Relaxed structures from a DFT study of these cases:
- interstitial Cl in PtAl (P213)
- Cl on Al's site in PtAl (P213)
- off-center Cl on Pt's site in PtAl (P213)

They can include metastable forms and reference structures, such as a clean host or a free molecule. Learned potentials proposed many of the starting structures, and made any amorphous part.

A periodic cell (Al108ClPt108), relaxed in r2SCAN:
217
Lattice="14.6395 0 0 0 14.6395 0 0 0 14.6395" pbc="T T T"
Al 11.322 3.19 0.649
Pt 10.482 0.731 0.729
Pt 0.765 0.793 0.75
Al 6.545 3.198 0.742
Al 1.725 3.254 0.696
Pt 0.775 5.659 0.728
Pt 5.68 5.654 0.736
Pt 10.496 5.656 0.738
Al 6.584 8.102 0.749
Al 11.429 12.943 0.749
Al 1.675 12.952 0.74
Pt 5.617 0.758 0.754
Al 1.708 8.107 0.758
Al 11.442 8.082 0.751
Pt 0.762 10.514 0.753
Pt 5.644 10.529 0.751
Pt 10.521 10.51 0.755
Al 6.553 12.967 0.757
Pt 13.71 3.188 1.316
Al 12.909 0.721 1.64
Al 12.947 5.636 1.627
Al 3.31 5.76 1.559
Al 8.053 0.746 1.67
Al 3.174 0.784 1.704
Pt 4.134 3.178 1.66
Pt 8.965 3.175 1.66
Al 8.096 5.645 1.677
Pt 4.168 8.128 1.677
Pt 9.012 8.084 1.679
Pt 13.889 8.078 1.667
Al 3.209 10.543 1.68
Al 8.086 10.526 1.672
Al 12.962 10.516 1.669
Pt 8.991 12.95 1.673
Pt 13.883 12.947 1.676
Pt 4.121 12.965 1.682
Pt 11.366 4.061 3.116
Al 0.634 1.194 3.212
Al 10.464 1.622 3.181
Al 5.631 1.672 3.2
Pt 6.586 4.118 3.184
Pt 2.131 4.497 3.195
Al 0.797 6.634 3.22
Al 5.691 6.582 3.201
Al 10.522 6.553 3.187
Pt 1.715 9.011 3.201
Pt 6.595 9.017 3.191
Pt 11.455 8.991 3.188
Al 0.743 11.385 3.205
Al 5.647 11.446 3.197
Al 10.503 11.414 3.196
Pt 1.733 13.719 3.21
Pt 11.403 13.831 3.181
Pt 6.554 13.882 3.201
Cl 0.246 3.341 3.344
Pt 3.174 1.681 4.146
Pt 8.066 1.664 4.127
Al 8.987 4.103 4.126
Pt 8.107 6.555 4.128
Pt 12.968 6.612 4.086
Al 4.175 9.046 4.118
Al 9.015 8.994 4.116
Al 13.906 9.014 4.115
Pt 3.223 11.422 4.148
Pt 8.074 11.434 4.126
Pt 12.941 11.404 4.123
Al 4.134 13.87 4.134
Al 8.979 13.853 4.118
Pt 12.803 1.482 4.183
Al 4.279 4.074 4.192
Pt 3.319 6.697 4.227
Al 13.842 13.768 4.168
Al 13.322 4.273 4.541
Pt 5.637 0.752 5.645
Pt 10.565 5.611 5.633
Al 6.586 8.089 5.64
Al 11.451 8.079 5.64
Pt 5.658 10.524 5.647
Pt 10.517 10.501 5.641
Al 6.562 12.956 5.648
Pt 0.763 0.73 5.684
Pt 10.452 0.68 5.687
Al 11.325 3.074 5.694
Al 6.576 3.193 5.651
Pt 0.765 5.65 5.657
Pt 5.677 5.646 5.662
Al 1.705 8.096 5.661
Pt 0.769 10.508 5.657
Al 1.687 12.926 5.683
Al 11.424 12.926 5.651
Al 1.72 3.199 5.751
Al 3.209 0.748 6.574
Al 8.052 0.748 6.579
Al 12.952 0.719 6.608
Pt 4.147 3.183 6.594
Pt 8.97 3.193 6.581
Pt 13.847 3.172 6.638
Al 8.108 5.644 6.563
Al 3.224 5.65 6.571
Pt 4.166 8.107 6.59
Pt 9.024 8.074 6.56
Pt 13.9 8.098 6.571
Al 3.219 10.522 6.581
Al 8.086 10.513 6.563
Al 12.958 10.514 6.567
Pt 8.989 12.941 6.583
Pt 13.879 12.934 6.591
Pt 4.131 12.958 6.576
Al 12.962 5.726 6.678
Al 0.762 1.674 8.115
Al 5.642 1.673 8.094
Al 10.497 1.656 8.1
Pt 1.687 4.137 8.111
Pt 6.564 4.13 8.081
Pt 11.425 4.107 8.087
Al 0.774 6.573 8.095
Al 5.654 6.568 8.088
Al 10.522 6.558 8.082
Pt 1.692 9.007 8.089
Pt 6.573 9.007 8.08
Pt 11.448 9 8.077
Al 0.765 11.434 8.1
Al 5.643 11.437 8.09
Al 10.515 11.424 8.085
Pt 1.686 13.876 8.096
Pt 6.552 13.877 8.088
Pt 11.434 13.857 8.091
Pt 3.198 1.683 9.011
Pt 8.066 1.678 9.01
Pt 12.939 1.671 9.014
Al 4.123 4.126 9.01
Al 8.988 4.121 9.007
Al 13.867 4.126 9.025
Pt 3.208 6.571 9.001
Pt 8.087 6.569 8.998
Pt 12.962 6.586 9.032
Al 4.126 9.01 9.008
Al 9.002 8.999 8.999
Al 13.887 9.014 9.006
Pt 3.199 11.449 9.014
Pt 8.074 11.438 9.004
Pt 12.952 11.437 9.008
Al 4.117 13.877 9.013
Al 8.984 13.868 9.006
Al 13.876 13.868 9.016
Pt 10.502 0.737 10.511
Pt 0.756 0.751 10.521
Pt 5.628 0.755 10.521
Al 1.675 3.197 10.524
Al 6.55 3.2 10.515
Al 11.416 3.191 10.51
Pt 0.753 5.645 10.517
Pt 5.644 5.643 10.508
Pt 10.503 5.648 10.505
Al 1.687 8.085 10.522
Al 6.565 8.087 10.515
Al 11.432 8.09 10.523
Pt 0.761 10.518 10.525
Pt 5.637 10.521 10.522
Pt 10.514 10.513 10.519
Al 11.433 12.945 10.526
Al 1.679 12.958 10.536
Al 6.552 12.957 10.527
Al 12.949 0.733 11.418
Al 3.195 0.759 11.437
Al 8.066 0.754 11.438
Pt 4.121 3.196 11.438
Pt 8.983 3.193 11.429
Pt 13.866 3.186 11.427
Al 3.209 5.644 11.415
Al 8.08 5.645 11.432
Al 12.943 5.65 11.426
Pt 4.132 8.086 11.437
Pt 9 8.083 11.44
Pt 13.885 8.088 11.438
Al 3.204 10.526 11.44
Al 8.08 10.524 11.436
Al 12.96 10.521 11.44
Pt 13.882 12.949 11.447
Pt 8.993 12.953 11.441
Pt 4.116 12.962 11.454
Al 0.747 1.69 12.943
Al 10.487 1.664 12.93
Pt 1.692 4.142 12.928
Pt 6.559 4.126 12.941
Pt 11.392 4.134 12.905
Al 0.764 6.58 12.938
Al 5.657 6.57 12.939
Al 10.51 6.573 12.945
Pt 6.57 9.014 12.947
Pt 11.441 9.013 12.949
Pt 11.425 13.866 12.949
Al 5.633 1.682 12.956
Pt 1.689 9.013 12.952
Al 0.761 11.444 12.961
Al 5.641 11.447 12.959
Al 10.511 11.436 12.96
Pt 1.675 13.898 12.97
Pt 6.549 13.887 12.957
Pt 12.911 1.632 13.808
Al 13.853 4.194 13.75
Pt 3.205 6.598 13.825
Pt 12.943 6.596 13.845
Pt 3.192 1.681 13.865
Pt 8.059 1.677 13.875
Al 4.134 4.133 13.862
Al 8.972 4.126 13.863
Pt 8.078 6.575 13.871
Al 4.133 9.021 13.864
Al 9.003 9.007 13.873
Al 13.886 9.008 13.87
Pt 3.196 11.447 13.879
Pt 8.07 11.439 13.88
Pt 12.956 11.44 13.879
Al 4.111 13.882 13.886
Al 8.979 13.867 13.868
Al 13.872 13.877 13.875

A periodic cell (Al107ClPt108), relaxed in r2SCAN:
216
Lattice="14.6395 0 0 0 14.6395 0 0 0 14.6395" pbc="T T T"
Pt 5.646 0.747 0.748
Al 1.63 3.195 0.716
Pt 0.744 5.649 0.744
Al 1.679 8.089 0.747
Al 1.675 12.949 0.749
Pt 0.748 0.746 0.75
Pt 10.516 0.753 0.756
Al 6.561 3.201 0.757
Al 11.431 3.201 0.753
Pt 5.633 5.634 0.773
Pt 10.512 5.641 0.756
Al 6.566 8.088 0.76
Al 11.439 8.082 0.76
Pt 0.755 10.516 0.752
Pt 5.638 10.513 0.759
Pt 10.516 10.515 0.758
Al 6.563 12.953 0.761
Al 11.437 12.957 0.76
Pt 4.086 3.173 1.56
Al 3.164 5.667 1.607
Al 3.197 0.726 1.651
Al 12.95 0.749 1.675
Al 8.084 0.755 1.682
Pt 9.01 3.192 1.672
Pt 13.863 3.184 1.672
Al 12.946 5.642 1.676
Al 8.085 5.653 1.682
Pt 4.128 8.069 1.69
Pt 9.009 8.079 1.69
Pt 13.883 8.077 1.682
Al 3.204 10.515 1.675
Al 8.087 10.526 1.68
Al 12.957 10.518 1.677
Pt 4.122 12.948 1.674
Pt 13.878 12.948 1.678
Pt 9.005 12.956 1.684
Al 0.731 1.628 3.205
Al 5.639 1.656 3.184
Al 10.513 1.676 3.204
Pt 1.555 4.077 3.175
Pt 6.657 4.133 3.199
Pt 11.433 4.119 3.196
Al 0.746 6.562 3.194
Al 5.691 6.601 3.213
Al 10.527 6.563 3.203
Pt 1.677 9.007 3.187
Pt 6.581 9.02 3.197
Pt 11.447 9.006 3.196
Al 0.75 11.425 3.202
Al 5.645 11.441 3.201
Al 10.519 11.44 3.204
Pt 1.666 13.852 3.184
Pt 6.57 13.875 3.197
Pt 11.437 13.881 3.199
Cl 4.001 4.214 3.932
Pt 3.184 1.559 4.111
Pt 8.067 1.689 4.126
Pt 12.948 1.671 4.122
Al 9.014 4.118 4.136
Al 13.842 4.111 4.141
Pt 8.098 6.581 4.138
Pt 12.959 6.56 4.123
Pt 3.183 6.67 4.131
Al 4.14 9.019 4.122
Al 9.012 9.009 4.125
Al 13.878 8.999 4.121
Pt 3.194 11.431 4.12
Pt 8.08 11.446 4.13
Pt 12.953 11.439 4.124
Al 4.134 13.845 4.116
Al 8.997 13.881 4.124
Al 13.871 13.866 4.122
Pt 5.627 0.778 5.635
Pt 10.513 0.758 5.639
Al 11.436 3.198 5.646
Pt 0.782 5.63 5.626
Pt 10.522 5.64 5.643
Al 11.446 8.083 5.643
Pt 0.759 10.507 5.64
Pt 5.645 10.524 5.642
Pt 10.523 10.519 5.642
Al 1.677 12.948 5.644
Al 6.562 12.97 5.645
Al 11.437 12.96 5.644
Pt 0.745 0.74 5.65
Al 1.662 3.166 5.652
Al 6.569 3.217 5.664
Pt 5.685 5.668 5.676
Al 1.686 8.082 5.657
Al 6.576 8.098 5.652
Al 3.201 0.761 6.568
Al 8.079 0.763 6.562
Al 12.951 0.759 6.564
Pt 4.138 3.195 6.65
Pt 9.007 3.195 6.575
Pt 13.872 3.194 6.572
Al 8.1 5.648 6.575
Al 12.967 5.641 6.561
Al 3.226 5.664 6.591
Pt 4.142 8.092 6.583
Pt 9.015 8.086 6.57
Pt 13.889 8.073 6.564
Al 3.206 10.526 6.564
Al 8.087 10.528 6.566
Al 12.963 10.52 6.561
Pt 4.123 12.958 6.561
Pt 9.005 12.961 6.568
Pt 13.881 12.953 6.569
Al 0.754 1.678 8.088
Al 5.648 1.684 8.086
Al 10.521 1.68 8.085
Pt 1.691 4.122 8.069
Pt 6.581 4.132 8.096
Pt 11.443 4.127 8.078
Al 0.765 6.561 8.08
Al 5.654 6.572 8.097
Al 10.529 6.564 8.086
Pt 1.691 9.008 8.078
Pt 6.572 9.014 8.086
Pt 11.448 9.007 8.078
Al 0.761 11.44 8.082
Al 5.644 11.446 8.084
Al 10.522 11.442 8.084
Pt 1.685 13.884 8.078
Pt 6.564 13.889 8.076
Pt 11.443 13.883 8.08
Pt 3.188 1.669 9.019
Pt 8.078 1.689 9.01
Pt 12.953 1.683 9.006
Al 4.121 4.129 9.011
Al 9.008 4.122 9.009
Al 13.88 4.122 8.996
Pt 3.198 6.577 9.011
Pt 8.087 6.568 9.011
Pt 12.962 6.567 9.002
Al 4.126 9.01 9.006
Al 9.005 9.004 9.004
Al 13.882 9 8.998
Pt 3.197 11.447 9.006
Pt 8.079 11.448 9.007
Pt 12.957 11.443 9.005
Al 4.122 13.877 9.001
Al 8.999 13.882 9.001
Al 13.877 13.878 9
Pt 0.751 0.753 10.519
Pt 5.64 0.756 10.514
Pt 10.514 0.758 10.518
Al 1.675 3.201 10.513
Al 6.562 3.202 10.529
Al 11.438 3.203 10.519
Pt 0.758 5.638 10.51
Pt 5.642 5.642 10.519
Pt 10.519 5.641 10.521
Al 1.68 8.085 10.521
Al 6.566 8.086 10.525
Al 11.442 8.083 10.52
Pt 0.758 10.517 10.514
Pt 5.642 10.523 10.519
Pt 10.519 10.519 10.519
Al 1.677 12.959 10.518
Al 6.561 12.962 10.521
Al 11.438 12.961 10.521
Al 3.201 0.751 11.435
Al 8.082 0.76 11.442
Al 12.955 0.76 11.438
Pt 4.119 3.194 11.435
Pt 9.005 3.197 11.447
Pt 13.879 3.198 11.437
Al 3.2 5.642 11.429
Al 8.083 5.643 11.444
Al 12.96 5.643 11.436
Pt 4.13 8.082 11.439
Pt 9.007 8.078 11.447
Pt 13.883 8.079 11.441
Al 3.204 10.52 11.438
Al 8.084 10.522 11.441
Al 12.962 10.52 11.438
Pt 4.124 12.955 11.442
Pt 9.004 12.957 11.444
Pt 13.881 12.956 11.442
Al 5.643 1.675 12.949
Pt 1.671 4.122 12.945
Al 0.756 6.564 12.946
Al 0.748 1.673 12.95
Al 10.516 1.677 12.959
Pt 6.561 4.124 12.959
Pt 11.44 4.123 12.954
Al 5.646 6.562 12.959
Al 10.522 6.561 12.961
Pt 1.682 9.008 12.951
Pt 6.569 9.005 12.958
Pt 11.444 9.004 12.956
Al 0.759 11.438 12.957
Al 5.644 11.438 12.961
Al 10.52 11.438 12.961
Pt 1.678 13.877 12.952
Pt 6.568 13.881 12.957
Pt 11.44 13.882 12.956
Al 4.113 4.14 13.84
Pt 3.186 1.67 13.866
Pt 8.074 1.685 13.887
Pt 12.949 1.679 13.879
Al 8.999 4.123 13.877
Al 13.867 4.12 13.871
Pt 3.194 6.58 13.851
Pt 8.074 6.567 13.886
Pt 12.957 6.569 13.882
Al 4.125 9.001 13.876
Al 9.002 9 13.881
Al 13.878 9.001 13.875
Pt 3.199 11.438 13.88
Pt 8.079 11.443 13.883
Pt 12.955 11.442 13.881
Al 4.121 13.873 13.871
Al 8.999 13.877 13.879
Al 13.873 13.874 13.875

A periodic cell (Al108ClPt107), relaxed in r2SCAN:
216
Lattice="14.6395 0 0 0 14.6395 0 0 0 14.6395" pbc="T T T"
Pt 5.681 0.769 0.733
Pt 10.487 0.756 0.738
Al 11.425 3.207 0.746
Pt 10.514 10.519 0.75
Al 1.627 12.898 0.739
Al 6.574 3.22 0.75
Al 1.767 3.404 0.76
Pt 5.64 5.649 0.754
Pt 10.509 5.643 0.754
Pt 0.733 5.681 0.769
Al 1.682 8.085 0.764
Al 6.559 8.093 0.759
Al 11.433 8.087 0.754
Pt 0.738 10.487 0.756
Pt 5.619 10.533 0.759
Al 6.549 12.96 0.759
Al 11.432 12.961 0.752
Cl 1.155 1.155 1.155
Al 12.898 0.739 1.627
Al 8.085 0.764 1.682
Pt 4.135 3.22 1.67
Pt 9.001 3.208 1.679
Pt 13.807 3.286 1.699
Al 3.21 5.678 1.697
Al 8.078 5.652 1.677
Al 12.921 5.683 1.684
Pt 4.126 8.086 1.681
Pt 8.999 8.083 1.679
Pt 13.871 8.085 1.693
Al 3.187 10.509 1.684
Al 8.074 10.524 1.674
Al 12.95 10.519 1.68
Pt 4.066 12.96 1.668
Pt 8.996 12.956 1.679
Pt 13.893 12.979 1.68
Al 3.404 0.76 1.767
Al 5.678 1.697 3.21
Al 10.509 1.684 3.187
Pt 1.67 4.135 3.22
Pt 6.56 4.135 3.195
Pt 11.403 4.144 3.219
Al 0.75 6.574 3.22
Al 5.639 6.568 3.201
Al 10.501 6.57 3.205
Pt 1.679 9.001 3.208
Pt 6.563 9.01 3.195
Pt 11.433 8.999 3.198
Al 0.746 11.425 3.207
Al 5.63 11.444 3.199
Al 10.514 11.433 3.191
Pt 6.558 13.878 3.192
Pt 11.424 13.875 3.195
Pt 1.699 13.807 3.286
Al 0.76 1.767 3.404
Pt 3.22 1.67 4.135
Pt 8.086 1.681 4.126
Pt 12.96 1.668 4.066
Al 4.123 4.123 4.123
Al 8.981 4.125 4.128
Al 13.853 4.14 4.14
Pt 3.195 6.56 4.135
Pt 8.067 6.569 4.127
Pt 12.944 6.566 4.127
Al 4.128 8.981 4.125
Al 8.995 9.002 4.12
Al 13.868 9.002 4.128
Pt 3.219 11.403 4.144
Pt 8.074 11.442 4.119
Pt 12.939 11.441 4.115
Al 4.14 13.853 4.14
Al 8.992 13.877 4.116
Al 13.889 13.877 4.096
Pt 5.649 0.754 5.64
Pt 10.533 0.759 5.619
Al 6.568 3.201 5.639
Al 11.444 3.199 5.63
Pt 0.754 5.64 5.649
Pt 5.639 5.639 5.639
Pt 10.51 5.642 5.639
Al 6.562 8.083 5.644
Al 11.436 8.082 5.645
Pt 0.754 10.509 5.643
Pt 5.639 10.51 5.642
Pt 10.519 10.515 5.632
Al 6.566 12.954 5.642
Al 11.443 12.958 5.638
Pt 0.769 0.733 5.681
Al 1.697 3.21 5.678
Al 1.677 8.078 5.652
Al 1.684 12.921 5.683
Al 12.96 0.759 6.549
Al 3.22 0.75 6.574
Al 8.093 0.759 6.559
Pt 4.135 3.195 6.56
Pt 9.01 3.195 6.563
Pt 13.878 3.192 6.558
Al 3.201 5.639 6.568
Al 8.083 5.644 6.562
Al 12.954 5.642 6.566
Pt 4.127 8.067 6.569
Pt 9.006 8.074 6.564
Pt 13.878 8.074 6.571
Al 3.205 10.501 6.57
Al 8.087 10.521 6.559
Al 12.957 10.518 6.56
Pt 4.127 12.944 6.566
Pt 9.009 12.957 6.556
Pt 13.878 12.953 6.559
Al 0.764 1.682 8.085
Al 5.652 1.677 8.078
Al 10.524 1.674 8.074
Pt 1.681 4.126 8.086
Pt 6.569 4.127 8.067
Pt 11.442 4.119 8.074
Al 0.759 6.559 8.093
Al 5.644 6.562 8.083
Al 10.521 6.559 8.087
Pt 1.679 8.999 8.083
Pt 6.564 9.006 8.074
Pt 11.443 9.003 8.079
Al 0.754 11.433 8.087
Al 5.645 11.436 8.082
Al 10.519 11.437 8.079
Pt 1.693 13.871 8.085
Pt 6.571 13.878 8.074
Pt 11.445 13.881 8.072
Pt 3.208 1.679 9.001
Pt 8.083 1.679 8.999
Pt 12.956 1.679 8.996
Al 4.125 4.128 8.981
Al 9.002 4.12 8.995
Al 13.877 4.116 8.992
Pt 3.195 6.563 9.01
Pt 8.074 6.564 9.006
Pt 12.957 6.556 9.009
Al 4.12 8.995 9.002
Al 8.999 8.999 8.999
Al 13.874 8.996 9.004
Pt 3.198 11.433 8.999
Pt 8.079 11.443 9.003
Pt 12.953 11.441 9.002
Al 4.128 13.868 9.002
Al 9.004 13.874 8.996
Al 13.874 13.868 8.995
Pt 0.756 0.738 10.487
Pt 10.519 0.75 10.514
Pt 5.643 0.754 10.509
Al 1.684 3.187 10.509
Al 6.57 3.205 10.501
Al 11.433 3.191 10.514
Pt 0.759 5.619 10.533
Pt 5.642 5.639 10.51
Pt 10.515 5.632 10.519
Al 1.674 8.074 10.524
Al 6.559 8.087 10.521
Al 11.437 8.079 10.519
Pt 0.75 10.514 10.519
Pt 5.632 10.519 10.515
Pt 10.516 10.516 10.516
Al 1.68 12.95 10.519
Al 6.56 12.957 10.518
Al 11.442 12.958 10.523
Al 3.207 0.746 11.425
Al 8.087 0.754 11.433
Al 12.961 0.752 11.432
Pt 4.144 3.219 11.403
Pt 8.999 3.198 11.433
Pt 13.875 3.195 11.424
Al 3.199 5.63 11.444
Al 8.082 5.645 11.436
Al 12.958 5.638 11.443
Pt 4.119 8.074 11.442
Pt 9.003 8.079 11.443
Pt 13.881 8.072 11.445
Al 3.191 10.514 11.433
Al 8.079 10.519 11.437
Al 12.958 10.523 11.442
Pt 4.115 12.939 11.441
Pt 9.002 12.953 11.441
Pt 13.887 12.957 11.454
Al 0.739 1.627 12.898
Al 5.683 1.684 12.921
Al 10.519 1.68 12.95
Pt 6.566 4.127 12.944
Pt 11.441 4.115 12.939
Pt 1.668 4.066 12.96
Al 0.759 6.549 12.96
Al 5.642 6.566 12.954
Al 10.518 6.56 12.957
Pt 1.679 8.996 12.956
Pt 6.556 9.009 12.957
Pt 11.441 9.002 12.953
Al 0.752 11.432 12.961
Al 5.638 11.443 12.958
Al 10.523 11.442 12.958
Pt 1.68 13.893 12.979
Pt 6.559 13.878 12.953
Pt 11.454 13.887 12.957
Pt 3.286 1.699 13.807
Pt 8.085 1.693 13.871
Pt 12.979 1.68 13.893
Al 4.14 4.14 13.853
Al 9.002 4.128 13.868
Al 13.877 4.096 13.889
Pt 3.192 6.558 13.878
Pt 8.074 6.571 13.878
Pt 12.953 6.559 13.878
Al 4.116 8.992 13.877
Al 8.996 9.004 13.874
Al 13.868 8.995 13.874
Pt 3.195 11.424 13.875
Pt 8.072 11.445 13.881
Pt 12.957 11.454 13.887
Al 4.096 13.889 13.877
Al 8.995 13.874 13.868
Al 13.93 13.93 13.93
